Relaxed surfaces of Gd10S19 (P42/n)

Miller indices refer to the conventional cell with roughly a = 8.8 Å, c = 15.9 Å. A slab's termination, or an adsorbate's site, needn't be the most stable one. Unless it was free, the lattice is the bulk crystal's, which may come from another functional.

A (121) slab (60 Gd and 114 S atoms), relaxed in r2SCAN with the first 65 atoms held:
174
Lattice="18.1395 0 0 -8.4537 17.6607 0 0 0 27.2467" pbc="T T F"
Gd 9.095 17.076 11.433
S 12.257 3.052 11.492
S 15.568 1.584 11.629
Gd 10.276 5.221 11.688
Gd 2.954 10.772 11.76
S -2.307 14.329 11.848
S 0.849 12.785 11.952
Gd 14.732 4.212 12.09
Gd -4.151 16.464 12.075
S 10.317 0.004 12.208
S -2.993 8.828 12.205
S 9.836 7.964 12.264
S 12.888 6.348 12.362
Gd 7.816 9.951 12.407
Gd 0.169 15.433 12.539
S 3.624 1.497 12.62
S 8.801 2.902 12.644
S -4.494 11.733 12.645
Gd 1.674 3.647 12.734
S 6.806 0.002 12.759
Gd 12.34 9.163 12.948
S 7.489 5.408 13.029
S 7.199 12.773 12.976
S -5.794 14.244 13.033
S 10.32 11.273 13.132
Gd 5.522 14.999 13.207
Gd 6.046 2.738 13.268
S 6.523 7.312 13.264
S -6.775 16.141 13.264
S 1.24 6.46 13.383
S 0.308 1.233 13.462
S 4.219 4.836 13.541
S 5.151 10.063 13.462
S -1.064 3.984 13.659
Gd -0.587 8.558 13.655
S 3.781 12.815 13.66
Gd 9.623 13.958 13.717
S 13.279 0.023 13.792
S -2.03 5.888 13.895
S 2.8 14.712 13.891
S 7.946 16.183 13.948
Gd 11.259 2.133 13.976
Gd 3.785 7.649 14.19
S -1.347 11.294 14.165
S -3.342 8.394 14.28
S 1.835 9.799 14.303
S 1.499 17.224 14.279
Gd -3.164 13.524 14.385
Gd 15.783 1.345 14.517
S 10.711 4.948 14.562
S 8.452 2.468 14.719
S 13.762 3.331 14.66
S -4.858 11.292 14.715
Gd 8.866 7.084 14.834
Gd 1.157 12.493 14.849
S -3.843 16.172 14.971
S -0.687 14.628 15.076
Gd 2.505 0.524 15.164
Gd 13.322 6.075 15.235
S 8.031 9.712 15.294
S 11.341 8.244 15.432
Gd 6.049 11.881 15.491
Gd -1.273 17.432 15.562
S 1.92 3.328 15.65
S 5.075 1.784 15.755
S 7.834 14.224 7.573
S 1.923 7.831 7.956
Gd 6.14 16.315 8.252
S 14.073 1.396 8.421
S 1.304 2.084 8.441
S 6.103 10.834 8.408
Gd 10.068 15.304 8.451
Gd 0.142 9.799 8.575
S -0.634 12.529 8.732
S 8.606 17.436 8.656
S -0.38 5.055 8.822
Gd 4.162 8.968 8.823
S 4.597 13.905 8.84
Gd 12.057 3.374 8.894
S 3.314 16.53 8.905
S -1.589 7.614 8.956
S 2.524 11.083 9.032
S 11.459 6.174 9.139
S 10.785 0.749 9.189
Gd 16.558 2.543 9.223
Gd -2.455 14.607 9.248
S -2.58 9.531 9.258
S 14.483 4.613 9.415
Gd 1.773 13.742 9.499
S -5.388 14.856 9.459
S 7.991 6.026 9.551
Gd 9.73 8.287 9.609
S -2.951 17.392 9.604
S 9.426 3.365 9.737
S -3.963 12.28 9.738
S 6.928 7.855 9.849
S 0.026 15.821 9.827
Gd 3.645 1.86 9.913
Gd 13.89 7.306 9.938
S 9.102 10.97 10.016
Gd 7.061 13.001 9.976
S -6.241 16.77 9.965
S 12.145 9.479 10.227
Gd 8.054 0.973 10.441
S 3.003 4.597 10.401
Gd 1.195 6.706 10.384
S 0.91 1.729 10.465
S 6.059 3.035 10.546
S 5.729 10.563 10.461
Gd 11.564 12.223 10.789
S 9.497 14.289 10.839
S -0.676 4.685 10.862
S 4.195 13.577 10.878
S 6.471 15.971 10.854
Gd 12.995 0.419 10.958
Gd 5.479 5.722 11.071
S 0.371 9.458 11.221
S 3.57 7.953 11.25
Gd -1.775 11.479 11.293
Gd 0.048 5.408 15.808
Gd 10.611 10.906 15.947
S 6.063 6.667 16.029
S -7.214 15.421 16.045
S 8.665 12.98 16.081
S 5.636 14.643 16.101
Gd 3.54 16.695 16.116
Gd 4.435 4.45 16.354
S -0.576 8.207 16.386
S -0.277 0.767 16.495
S 2.534 6.663 16.451
S 4.515 9.519 16.524
Gd -2.674 10.44 16.467
S 11.376 1.784 16.724
S 14.442 0.276 16.94
S 16.521 3.294 16.911
Gd 9.674 3.953 16.949
Gd 8.069 15.976 16.946
S 3.208 12.182 17.025
S -3.074 13.178 17.113
Gd 1.742 9.59 17.219
S 0.922 16.68 17.234
Gd 13.744 2.902 17.287
S 15.526 5.146 17.273
S -0.133 11.61 17.325
Gd -4.794 15.298 17.435
S 9.065 6.682 17.536
S 2.361 14.109 17.51
S 8.002 1.713 17.738
S -3.795 8.007 17.67
Gd 7.085 8.779 17.685
Gd -0.569 14.387 17.684
S 12.117 5.151 17.76
S 12.783 10.579 17.811
S 2.893 0.312 17.943
S 7.025 3.623 17.97
Gd 11.483 7.94 18.042
S 11.785 12.45 18.002
Gd 1.141 2.527 18.116
S 5.708 6.245 18.088
S 10.533 15.069 18.092
S -2.399 16.444 18.234
S 6.515 11.506 18.295
Gd 5.304 1.469 18.397
S 17.489 0.49 18.547
S 9.521 9.9 18.529
Gd 5.067 13.669 18.485
S 4.102 9.157 18.573
S 0.403 5.129 18.737
Gd -1.295 7.203 18.683
Gd 8.982 12.657 18.675
S 3.552 3.673 18.957
Gd 2.778 6.457 19.011
S 7.304 14.734 19.364
S 0.925 8.395 19.619

A (121) slab (60 Gd and 114 S atoms), relaxed in r2SCAN with the first 64 atoms held:
174
Lattice="18.1395 0 0 -8.4537 17.6607 0 0 0 27.1846" pbc="T T F"
Gd 2.505 4.865 11.492
Gd -4.817 10.416 11.564
S 8.031 14.053 11.623
S 11.341 12.585 11.76
Gd 6.049 16.222 11.819
Gd 7.181 4.112 11.89
S 1.92 7.669 11.978
S 5.075 6.125 12.083
Gd 0.075 9.804 12.205
Gd 10.505 15.213 12.221
S 1.234 2.168 12.335
S 6.09 11.005 12.339
S 14.063 1.305 12.394
Gd 12.043 3.292 12.537
S 8.661 17.349 12.492
Gd 4.396 8.773 12.669
S -0.267 5.073 12.775
S -0.603 12.498 12.751
S 4.574 13.903 12.775
S 2.579 11.003 12.889
Gd -2.553 14.648 12.864
Gd 16.567 2.503 13.078
S 11.426 6.114 13.107
S -1.567 7.585 13.163
S 3.262 16.409 13.159
S 14.546 4.614 13.262
Gd 9.749 8.339 13.337
S 10.75 0.652 13.395
S -2.548 9.482 13.394
Gd 1.82 13.739 13.399
S -2.987 17.461 13.513
S 9.378 3.404 13.592
S -3.919 12.234 13.592
S -0.008 15.837 13.671
Gd 3.639 1.899 13.786
S 8.007 6.156 13.79
Gd 13.85 7.298 13.847
S -5.291 14.985 13.79
S 9.052 11.024 13.923
S 7.026 8.053 14.022
S -6.257 16.889 14.025
S 12.173 9.524 14.078
Gd 7.032 13.134 14.106
Gd 8.012 0.989 14.32
S 2.88 4.635 14.295
S 0.885 1.735 14.41
S 6.062 3.14 14.434
S 5.726 10.564 14.41
Gd 1.063 6.864 14.516
Gd 11.556 12.346 14.647
S 6.484 15.949 14.692
S -0.631 4.632 14.846
S 4.225 13.469 14.849
S 9.535 14.333 14.79
Gd 13.093 0.424 14.964
Gd 5.384 5.833 14.979
S 0.384 9.512 15.102
S 3.539 7.968 15.206
Gd -1.722 11.525 15.294
S 12.257 3.052 15.425
Gd 9.095 17.076 15.366
S 15.568 1.584 15.562
Gd 10.276 5.221 15.621
Gd 2.954 10.772 15.692
S 12.065 7.584 7.692
S 6.036 1.037 8.148
Gd -1.671 16.101 8.094
S -2.312 13.241 8.168
S 0.711 17.125 8.224
Gd 10.371 9.659 8.381
S 10.306 4.134 8.525
S 9.809 12.4 8.509
Gd -3.842 8.654 8.574
Gd 4.354 3.201 8.702
S 12.854 10.834 8.74
S 3.61 5.87 8.834
Gd 8.549 2.048 8.944
S 8.84 7.238 8.96
S 7.555 9.874 9.024
Gd 7.827 14.396 9.027
S -4.46 15.969 9.012
S 2.645 1.02 9.128
S 6.772 4.331 9.133
S 7.284 17.189 9.246
S 6.568 11.757 9.293
S 1.672 2.924 9.351
Gd 1.797 7.925 9.374
Gd -5.965 13.532 9.37
S 10.305 15.627 9.538
Gd 6.02 7.024 9.611
S -1.146 8.226 9.618
Gd 14.042 1.693 9.744
S 1.344 10.692 9.73
S 0.298 5.63 9.846
S 5.217 14.365 9.832
S 3.889 17.166 9.773
S 4.29 9.131 9.953
S -2.008 10.181 10.006
Gd -0.028 0.68 10.102
S 13.369 4.369 10.121
Gd 11.297 6.307 10.085
Gd -0.382 12.749 10.068
S -3.145 12.946 10.093
S 11.324 1.338 10.165
S 16.427 2.86 10.351
S 9.931 3.888 10.576
Gd 3.89 11.975 10.585
S -1.289 15.691 10.62
S 1.878 14.058 10.65
Gd 5.203 0.198 10.769
Gd -2.33 5.586 10.933
S 8.43 6.917 11
S 13.724 7.669 10.961
S 10.709 9.33 10.975
Gd 1.301 16.777 11.005
Gd 8.74 11.412 11.097
S -4.811 15.557 11.094
S 7.745 1.297 11.412
S 4.587 2.856 11.363
S 0.872 12.781 15.821
S -2.286 14.34 15.773
S 10.27 0.081 16.091
Gd 14.859 4.226 16.088
S 12.889 6.307 16.21
S 9.875 7.968 16.224
S -2.971 8.72 16.185
Gd -4.296 16.521 16.179
Gd 7.789 10.051 16.252
Gd 0.256 15.44 16.416
S 3.581 1.579 16.534
Gd 1.57 3.662 16.6
S -4.472 11.749 16.609
S -1.705 17.607 16.564
S 7.171 12.777 16.833
S -5.866 14.299 17.02
S 8.604 2.691 17.092
Gd 5.841 2.888 17.117
Gd 12.302 9.33 17.099
S 10.229 11.268 17.064
Gd 5.487 14.957 17.082
S 7.467 5.456 17.178
S 1.17 6.506 17.232
S 5.161 10.007 17.339
S 0.242 1.273 17.352
Gd 9.557 13.945 17.441
S -6.883 16.132 17.412
S 4.115 4.945 17.455
S 13.294 0.011 17.647
S 6.605 7.412 17.566
Gd -0.561 8.613 17.574
Gd 11.424 2.106 17.814
Gd 3.662 7.712 17.81
S 3.787 12.713 17.833
S -1.109 3.881 17.891
S 7.86 16.109 17.939
S -1.313 11.306 18.051
S 2.814 14.618 18.056
Gd 15.772 1.241 18.158
S -2.096 5.763 18.161
S -3.381 8.4 18.224
Gd -3.09 13.59 18.241
S 1.465 17.33 18.173
S 10.744 4.803 18.444
S 1.849 9.767 18.351
Gd 1.105 12.437 18.482
Gd 9.301 6.984 18.61
S 13.789 3.238 18.675
S -4.847 11.504 18.66
Gd 13.228 5.979 18.804
S 7.771 2.396 19.017
S -0.577 14.601 19.037
S -3.706 16.173 18.961
Gd -1.324 17.197 19.091
S 11.533 8.053 19.493

A (110) slab (40 Gd and 76 S atoms), relaxed in r2SCAN with the first 38 atoms held:
116
Lattice="12.3833 0 0 0 15.8861 0 0 0 27.8858" pbc="T T F"
S 2.068 3.979 11.929
S 8.26 11.907 11.929
S 9.043 3.973 12.154
S 2.852 11.914 12.154
Gd 4.289 1.937 12.634
Gd 10.481 13.949 12.634
S 10.541 0.983 12.731
S 4.334 6.785 12.68
S 10.526 9.101 12.68
S 4.35 14.903 12.731
Gd 10.528 6.305 12.757
Gd 4.336 9.581 12.757
S 6.192 3.972 13.319
S 0 11.915 13.319
S 1.842 0.983 13.907
Gd 1.855 6.305 13.882
Gd 8.047 9.581 13.882
S 8.034 14.903 13.907
Gd 8.094 1.937 14.004
S 8.049 6.785 13.958
S 1.858 9.101 13.958
Gd 1.902 13.949 14.004
S 3.34 3.973 14.484
S 9.531 11.914 14.484
S 10.315 3.979 14.71
S 4.123 11.907 14.71
S 5.553 1.158 15.177
Gd 11.821 1.638 15.174
Gd 5.507 6.006 15.221
S 11.796 6.96 15.161
S 5.604 8.926 15.161
Gd 11.698 9.88 15.221
Gd 5.629 14.248 15.174
S 11.744 14.728 15.177
S 1.391 3.964 15.387
S 7.582 11.922 15.387
S 7.357 3.971 16.171
S 1.165 11.916 16.171
S 9.932 4.778 7.437
S 3.742 11.107 7.436
S 1.712 6.594 7.767
S 7.904 9.292 7.767
Gd 7.996 6.669 7.992
Gd 1.805 9.217 7.992
S 4.46 3.948 8.407
S 10.651 11.938 8.408
S 8.362 3.904 8.552
S 2.171 11.982 8.551
S 11.646 1.168 8.933
S 5.455 14.719 8.933
Gd 5.339 1.475 9.138
S 5.623 6.981 9.086
S 11.815 8.905 9.086
Gd 11.53 14.412 9.138
Gd 11.82 6.127 9.201
Gd 5.629 9.76 9.201
S 1.23 3.962 9.975
S 7.421 11.924 9.975
Gd 3.181 5.971 10.059
Gd 9.372 9.915 10.059
S 3.061 0.992 10.272
Gd 9.421 1.797 10.296
S 9.267 6.991 10.293
S 3.076 8.895 10.293
Gd 3.23 14.089 10.296
S 9.252 14.894 10.272
S 5.245 3.945 10.361
S 11.437 11.941 10.361
S 10.97 3.982 11.158
S 4.779 11.905 11.158
Gd 0.586 1.615 11.345
Gd 6.777 14.271 11.345
S 6.843 1.18 11.37
S 0.651 14.706 11.369
Gd 6.815 6.082 11.528
Gd 0.624 9.804 11.528
S 0.586 6.915 11.569
S 6.778 8.971 11.569
S 9.255 1.059 16.332
S 3.063 14.827 16.332
Gd 3.116 1.759 16.357
S 3.098 6.972 16.409
S 9.29 8.914 16.41
Gd 9.307 14.127 16.356
Gd 9.255 6.065 16.545
Gd 3.064 9.821 16.545
S 11.183 3.95 16.671
S 4.991 11.936 16.671
Gd 0.589 6.063 17.46
Gd 6.78 9.824 17.461
S 0.635 1.143 17.566
S 6.817 7.02 17.617
S 0.626 8.866 17.617
S 6.827 14.743 17.565
S 4.53 4.092 17.681
S 10.719 11.793 17.682
Gd 6.681 1.675 17.798
Gd 0.49 14.21 17.798
S 8.125 3.969 18.154
S 1.934 11.917 18.153
Gd 4.479 6.678 18.691
Gd 10.67 9.208 18.691
S 4.241 1.007 18.833
Gd 10.3 1.79 18.827
Gd 4.109 14.093 18.825
S 10.433 14.877 18.832
S 2.791 4.373 18.903
S 10.703 6.596 18.874
S 4.51 9.289 18.873
S 8.982 11.512 18.906
Gd 1.773 1.518 19.932
Gd 7.965 14.364 19.93
S 7.977 1.125 20.126
S 1.787 14.757 20.126
S 12.015 2.838 20.508
S 5.825 13.036 20.499

A (201) slab (60 Gd and 114 S atoms), relaxed in r2SCAN:
174
Lattice="8.7563 0 0 0 32.9568 0 0 0 30.7313" pbc="T T F"
S 6.551 10.033 7.949
Gd 8.5 11.998 8.117
S 8.358 14.605 8.379
S 0.435 18.035 8.377
S 0.939 9.608 8.838
S 2.318 12.581 8.767
S 5.863 20.762 9.304
Gd 7.704 7.927 9.533
Gd 2.108 15.28 9.542
S 2.863 9.338 9.618
Gd 4.745 11.525 9.577
S 3.861 17.521 9.674
S 1.166 6.321 9.808
S 1.274 26.26 9.796
S 4.034 3.845 9.991
Gd 8.401 20 10.025
S 4.782 14.255 10.206
S 0.116 17.314 10.319
Gd 5.929 23.177 10.294
S 3.005 25.208 10.434
S 7.482 12.013 10.595
Gd 3.206 28.036 10.589
Gd 3.722 6.484 10.651
S 5.41 8.977 10.74
S 8.438 22.729 10.736
Gd 6.468 3.061 10.808
S 5.018 0.63 10.871
Gd 7.376 14.81 10.893
S 3.117 30.612 10.916
S 2.202 20.308 11.017
S 6.592 5.848 11.228
Gd 1.38 11.267 11.212
S 5.745 28.089 11.272
Gd 4.807 19.374 11.485
S 7.05 0.408 11.574
S 0.407 3.324 11.578
S 3.261 17.019 11.609
S 8.699 8.792 11.892
S 1.312 14.014 11.854
Gd 2.125 22.854 11.882
Gd 5.618 30.938 11.969
Gd 8.283 27.162 12.143
Gd 3.039 2.582 12.218
S 3.933 11.654 12.243
S 6.495 25.015 12.322
Gd 0.439 6.005 12.393
S 4.814 22.101 12.429
S 6.058 16.806 12.452
S 4.625 8.385 12.633
S 7.476 19.878 12.645
S 8.23 29.914 12.598
S 0.858 0.1 12.677
Gd 6.596 10.674 12.879
Gd 4.011 14.508 12.889
S 3.064 5.267 13.017
S 2.217 27.811 13.038
S 8.099 16.576 13.105
Gd 1.339 18.702 13.173
S 5.672 3.116 13.372
S 0.732 24.792 13.359
S 6.55 13.439 13.527
Gd 2.109 30.659 13.47
Gd 7.484 22.606 13.635
S 7.765 8.203 13.727
S 4.118 32.857 13.653
Gd 4.807 26.78 13.766
Gd 8.313 2.24 13.916
S 0.497 11.244 13.895
Gd 5.703 5.97 14.062
S 2.766 24.6 14.078
S 1.326 21.503 14.157
S 3.974 19.194 14.293
S 4.849 29.618 14.303
S 2.175 16.24 14.421
Gd 0.322 14.065 14.538
S 1.732 7.889 14.574
Gd 3.104 10.358 14.556
S 0.186 32.572 14.611
S 8.318 4.908 14.795
S 7.432 27.261 14.799
Gd 6.588 18.289 14.866
S 2.19 2.597 14.97
Gd 3.946 21.847 15.091
S 5.386 24.284 15.161
Gd 7.473 30.026 15.224
S 3.741 7.701 15.272
S 3.055 13.07 15.254
S 5.711 10.583 15.497
S 5.024 15.952 15.479
Gd 1.294 26.582 15.53
S 3.381 32.325 15.592
Gd 4.82 1.806 15.661
S 6.576 21.055 15.782
Gd 2.178 5.364 15.885
S 0.448 18.745 15.957
S 1.336 29.347 15.955
S 8.58 24.037 16.141
Gd 8.443 9.587 16.212
Gd 5.662 13.295 16.195
S 7.034 15.763 16.176
S 6.591 7.412 16.33
S 4.791 4.459 16.458
S 3.918 26.991 16.451
S 7.44 2.15 16.594
Gd 3.063 17.683 16.69
S 6.001 32.008 16.675
Gd 0.453 21.412 16.836
S 8.268 12.408 16.856
S 1.001 15.45 17.024
Gd 3.96 29.829 16.988
Gd 1.282 1.046 17.116
S 4.648 23.752 17.1
S 2.216 10.213 17.223
Gd 6.657 25.949 17.283
S 3.093 20.537 17.38
S 8.035 31.817 17.395
Gd 7.426 4.95 17.577
S 0.666 7.077 17.646
S 5.702 18.386 17.735
S 6.551 28.797 17.716
Gd 4.755 9.145 17.862
Gd 2.169 12.979 17.872
S 1.289 3.775 18.107
S 4.141 15.268 18.118
S 7.908 23.551 18.075
S 0.537 26.694 18.156
S 3.952 1.552 18.323
S 2.708 6.847 18.298
Gd 8.327 17.647 18.358
S 2.272 31.594 18.432
S 4.832 11.998 18.507
Gd 5.727 21.071 18.533
Gd 0.484 29.447 18.61
Gd 3.149 25.67 18.784
Gd 6.641 0.799 18.87
S 7.454 9.639 18.896
S 0.067 14.861 18.859
S 5.504 6.634 19.142
S 8.359 20.328 19.174
S 1.716 23.244 19.179
Gd 3.959 4.28 19.266
Gd 7.385 12.386 19.539
S 2.174 17.804 19.523
S 3.022 28.519 19.482
S 6.563 3.346 19.734
S 5.65 25.996 19.838
Gd 1.39 8.842 19.858
Gd 2.298 20.591 19.944
S 3.747 23.022 19.883
S 0.328 0.925 20.016
S 3.356 14.675 20.011
Gd 5.043 17.168 20.1
S 1.283 11.64 20.156
Gd 5.561 28.572 20.165
S 5.76 31.399 20.313
S 8.65 6.34 20.432
Gd 2.836 0.478 20.458
S 3.984 9.398 20.544
Gd 0.364 3.655 20.726
S 4.732 19.807 20.76
S 7.6 17.331 20.943
S 7.492 30.351 20.957
S 4.902 6.132 21.077
S 5.902 14.314 21.133
Gd 6.658 8.372 21.209
Gd 4.021 12.127 21.174
Gd 1.062 15.725 21.218
S 2.902 2.893 21.448
S 7.827 14.044 21.913
S 6.448 11.071 21.984
S 8.329 5.62 22.374
S 0.408 9.047 22.372
Gd 0.265 11.654 22.634
S 2.214 13.619 22.802

A (111) slab (40 Gd and 76 S atoms), relaxed in r2SCAN with the first 44 atoms held:
116
Lattice="12.3833 0 0 6.1916 17.0501 0 0 0 27.6694" pbc="T T F"
Gd 9.287 14.253 11.613
S 13.022 11.024 11.683
Gd 5.507 1.532 12.019
S 1.858 4.875 11.966
Gd 8.047 5.35 12.069
S 13.549 16.341 12.165
S 11.796 2.443 12.309
S 12.383 7.729 12.392
Gd 10.481 9.873 12.493
S 6.831 13.183 12.524
S 17.41 16.164 12.619
Gd 12.946 13.629 12.701
S 4.35 10.726 12.93
S 5.604 4.275 13.023
Gd 9.287 1.205 13.172
S 10.993 15.873 13.347
Gd 11.698 5.142 13.426
S 3.096 1.94 13.459
S 9.531 7.304 13.478
S 10.541 12.559 13.644
S 4.123 7.216 13.685
Gd 14.286 9.375 13.769
Gd 16.673 13.483 13.9
S 8.034 10.299 14.025
S 14.452 15.641 13.984
Gd 0.685 0.666 14.243
S 9.287 3.868 14.21
S 9.043 15.553 14.192
S 7.582 6.985 14.322
Gd 3.096 4.603 14.497
S 6.779 1.532 14.646
S 14.225 12.132 14.739
S 13.549 6.694 15.05
Gd 5.629 9.229 14.968
S 11.744 9.675 15.145
Gd 8.094 12.985 15.176
S 6.192 15.129 15.277
S 12.971 3.365 15.36
S 5.026 6.517 15.505
Gd 4.336 0.457 15.6
S 10.526 0.933 15.703
Gd 6.877 4.275 15.65
S 5.553 11.834 15.986
Gd 9.287 8.605 16.057
S 10.192 10.475 7.111
S 10.335 8.397 7.257
S 9.141 4.081 7.719
S 8.226 0.515 8.3
S 14.264 12.619 8.305
Gd 8.031 11.712 8.378
Gd 8.974 6.618 8.669
Gd 6.909 3 8.798
S 12.995 3.851 8.942
S 13.477 9.086 8.859
S 8.046 14.247 9.009
Gd 12.033 11.358 9.1
S 6.316 0.298 9.168
S 7.433 8.99 9.244
S 5.532 11.861 9.369
Gd 14.103 15.014 9.571
Gd 10.627 2.957 9.724
S 6.706 5.605 9.694
S 4.397 3.216 9.975
Gd 13.033 6.636 10.028
Gd 15.397 10.833 10.155
S 4.71 8.471 10.288
S 11.736 13.962 10.272
S 3.319 0.012 10.396
Gd 5.785 14.437 10.421
S 9.372 11.506 10.629
S 10.506 5.485 10.708
S 16.577 16.795 10.705
Gd 1.908 2.372 10.834
S 8.471 8.286 10.963
Gd 4.402 5.751 11.131
S 8.103 2.694 11.163
S 15.275 8.073 11.313
S 15.515 13.484 11.364
S 7.672 16.673 11.36
Gd 6.685 10.476 11.52
Gd 11.89 12.382 16.15
S 10.903 6.185 16.309
S 15.443 9.374 16.306
S 15.683 14.785 16.356
Gd 7.982 0.057 16.538
S 4.281 3.114 16.506
S 10.104 14.572 16.706
Gd 10.475 3.436 16.836
S 1.877 0.323 16.961
S 14.381 6.063 16.964
S 9.203 11.352 17.04
Gd 12.79 8.421 17.249
S 9.064 5.796 17.274
S 6.839 8.896 17.397
S 13.864 14.387 17.381
Gd 15.561 12.025 17.514
Gd 17.925 16.223 17.641
S 7.986 2.592 17.694
Gd 1.756 2.852 17.945
S 5.677 0.203 17.975
Gd 4.472 7.844 18.098
S 13.043 10.997 18.3
S 11.142 13.868 18.426
S 6.069 5.51 18.502
Gd 6.542 11.5 18.569
S 11.772 1.958 18.728
S 10.529 8.61 18.66
S 5.099 13.772 18.809
Gd 5.475 2.808 18.872
Gd 9.6 16.24 19
Gd 10.543 11.146 19.291
S 4.159 5.293 19.37
S 4.311 10.239 19.364
S 3.242 1.727 19.95
S 8.24 14.461 20.413
S 8.383 12.383 20.558

A (100) slab (40 Gd and 76 S atoms, net moment 1.1 μB), relaxed in r2SCAN with the first 63 atoms held:
116
Lattice="8.7563 0 0 0 15.8861 0 0 0 33.0125" pbc="T T F"
Gd 7.481 1.638 12.068
S 7.454 6.96 12.077
S 7.429 14.728 12.124
Gd 7.428 9.88 12.188
S 2.668 11.907 12.291
S 6.088 3.979 12.804
Gd 1.328 6.006 12.907
S 1.327 1.158 12.971
S 1.302 8.926 13.019
Gd 1.275 14.248 13.027
S 5.375 11.914 13.199
S 8.105 3.971 13.544
Gd 3.899 9.581 13.823
S 3.907 14.903 13.85
Gd 4.019 1.937 13.876
S 3.955 6.785 13.875
S 8.5 11.922 14.257
S 6.567 1.035 14.737
S 2.189 3.972 14.737
Gd 6.567 6.119 14.737
S 6.567 8.978 14.737
Gd 6.567 14.062 14.737
S 4.635 11.922 15.216
Gd 0.36 1.937 15.597
S 0.424 6.785 15.598
S 0.471 14.903 15.624
Gd 0.479 9.581 15.651
S 5.03 3.971 15.929
S 7.76 11.914 16.274
Gd 3.103 14.248 16.446
S 3.051 1.158 16.502
S 3.076 8.926 16.455
Gd 3.05 6.006 16.566
S 7.046 3.979 16.669
S 1.71 11.907 17.182
Gd 5.707 9.88 17.285
S 5.706 14.728 17.349
Gd 5.653 1.638 17.405
S 5.68 6.96 17.397
S 0.997 3.973 17.577
S 3.727 11.916 17.922
S 8.285 0.983 18.228
Gd 8.277 6.305 18.201
S 8.333 9.101 18.253
Gd 8.397 13.949 18.254
S 4.121 3.964 18.636
Gd 2.189 1.824 19.115
S 2.189 6.908 19.115
Gd 2.189 9.767 19.115
S 6.567 11.915 19.115
S 2.189 14.851 19.115
S 0.257 3.964 19.594
S 4.849 0.983 20.002
Gd 4.858 6.305 20.029
S 4.802 9.101 19.977
Gd 4.738 13.949 19.976
S 0.651 11.916 20.307
S 3.382 3.973 20.652
Gd 7.481 1.638 20.824
S 7.454 6.96 20.833
Gd 7.428 9.88 20.944
S 7.429 14.728 20.88
S 2.668 11.907 21.047
S 0.616 13.481 7.221
S 3.169 1.013 7.751
Gd 3.002 14.152 7.909
S 7.198 4.007 7.989
S 0.386 3.966 8.627
S 3.516 11.304 8.558
S 5.702 7.127 8.674
S 5.641 14.614 8.666
Gd 5.6 1.489 8.762
Gd 5.749 9.829 8.897
S 8.375 9.249 9.448
S 8.216 0.914 9.515
Gd 8.211 6.503 9.511
Gd 8.229 14.022 9.482
S 3.841 3.88 9.791
Gd 2.085 1.693 10.175
S 2.117 6.972 10.369
Gd 2.129 9.768 10.373
S 2.188 14.74 10.402
S 6.583 11.915 10.462
S 0.2 3.937 10.734
Gd 4.72 6.309 11.079
S 4.829 0.989 11.292
S 4.782 9.097 11.297
Gd 4.785 13.987 11.258
S 0.677 11.912 11.451
S 3.335 3.939 11.829
Gd 1.238 6.022 21.626
S 1.333 1.164 21.671
S 1.282 8.907 21.746
S 6.011 3.94 21.75
Gd 1.38 14.277 21.94
S 5.57 11.94 22.054
Gd 4.067 1.847 22.533
S 8.032 3.929 22.51
S 3.868 6.76 22.553
S 3.976 14.935 22.579
Gd 3.939 9.592 22.731
S 8.609 11.903 23.176
S 6.528 8.922 23.419
Gd 6.645 14.249 23.442
S 6.502 1.123 23.543
Gd 6.551 6.191 23.537
S 2.404 3.547 24.028
S 4.969 11.971 24.016
Gd 0.321 1.781 24.081
S 0.379 6.583 24.308
Gd 0.346 9.304 24.268
S 0.424 15.055 24.37
Gd 3.03 6.247 25.029
S 7.858 11.865 25.063
S 2.836 9.018 25.156
S 5.393 5.597 25.753
